Relaxed structures: LaOI on SnS2

In the stack, the two sheets are strained by up to about 3% to share a cell.

The stack (I20La20O20S30Sn15), relaxed in r2SCAN+rVV10:
105
Lattice="13.1344 0 0 -0.2544 13.1319 0 0 0 26.7018" pbc="T T F"
S 7.584 0.286 6.997
S 4.063 1.165 6.991
S 0.546 2.043 6.99
S 10.162 2.919 6.989
S 6.642 3.794 6.99
S 3.123 4.667 6.993
S 12.737 5.541 6.995
S 9.215 6.419 6.994
S 5.696 7.296 6.996
S 2.178 8.173 6.998
S 11.793 9.048 6.996
S 8.274 9.922 6.999
S 4.756 10.795 7
S 1.235 11.67 6.997
S 10.849 12.544 6.998
Sn 0.001 0.002 8.464
Sn 9.615 0.877 8.462
Sn 6.095 1.752 8.461
Sn 2.575 2.627 8.463
Sn 12.191 3.503 8.464
Sn 8.673 4.377 8.463
Sn 5.153 5.251 8.464
Sn 1.633 6.126 8.465
Sn 11.247 7.002 8.465
Sn 7.728 7.878 8.468
Sn 4.209 8.754 8.47
Sn 0.689 9.63 8.47
Sn 10.304 10.505 8.473
Sn 6.785 11.382 8.472
Sn 3.266 12.259 8.467
S 2.03 0.593 9.93
S 11.648 1.468 9.924
S 8.135 2.339 9.925
S 4.619 3.206 9.93
S 1.093 4.083 9.94
S 10.698 4.961 9.943
S 7.175 5.833 9.938
S 3.654 6.708 9.936
S 0.137 7.582 9.936
S 9.76 8.456 9.937
S 6.243 9.336 9.944
S 2.721 10.217 9.949
S 12.338 11.092 9.949
S 8.816 11.969 9.948
S 5.293 12.849 9.943
I 3.519 3.456 13.541
I 12.697 4.77 13.53
I 8.74 6.082 13.531
I 4.777 7.397 13.537
I 0.806 8.713 13.538
I 9.972 10.024 13.533
I 6.007 11.329 13.533
I 2.042 12.636 13.543
I 11.459 0.818 13.554
I 7.485 2.138 13.553
La 4.894 0.826 15.43
La 0.928 2.14 15.431
La 10.097 3.454 15.431
La 6.131 4.767 15.43
La 2.165 6.08 15.43
La 11.333 7.393 15.429
La 7.368 8.707 15.429
La 3.402 10.02 15.429
La 12.571 11.332 15.429
La 8.605 12.644 15.43
O 0.31 0.17 16.618
O 6.876 0.169 16.612
O 2.91 1.483 16.612
O 9.478 1.483 16.618
O 5.511 2.797 16.618
O 12.079 2.797 16.611
O 1.546 4.11 16.618
O 8.114 4.11 16.611
O 4.148 5.423 16.611
O 10.715 5.422 16.618
O 0.182 6.735 16.611
O 6.75 6.735 16.618
O 2.784 8.049 16.617
O 9.351 8.049 16.612
O 5.386 9.362 16.613
O 11.952 9.362 16.617
O 1.42 10.675 16.613
O 7.987 10.675 16.618
O 4.022 11.988 16.618
O 10.588 11.988 16.613
La 11.46 0.826 17.8
La 7.495 2.14 17.8
La 3.529 3.453 17.801
La 12.698 4.767 17.801
La 8.732 6.08 17.801
La 4.766 7.393 17.8
La 0.801 8.706 17.8
La 9.969 10.019 17.801
La 6.003 11.332 17.801
La 2.037 12.645 17.8
I 4.895 0.827 19.696
I 0.929 2.14 19.696
I 10.097 3.453 19.696
I 6.132 4.766 19.696
I 2.166 6.079 19.696
I 11.335 7.393 19.696
I 7.369 8.706 19.696
I 3.403 10.019 19.696
I 12.572 11.332 19.696
I 8.606 12.645 19.696
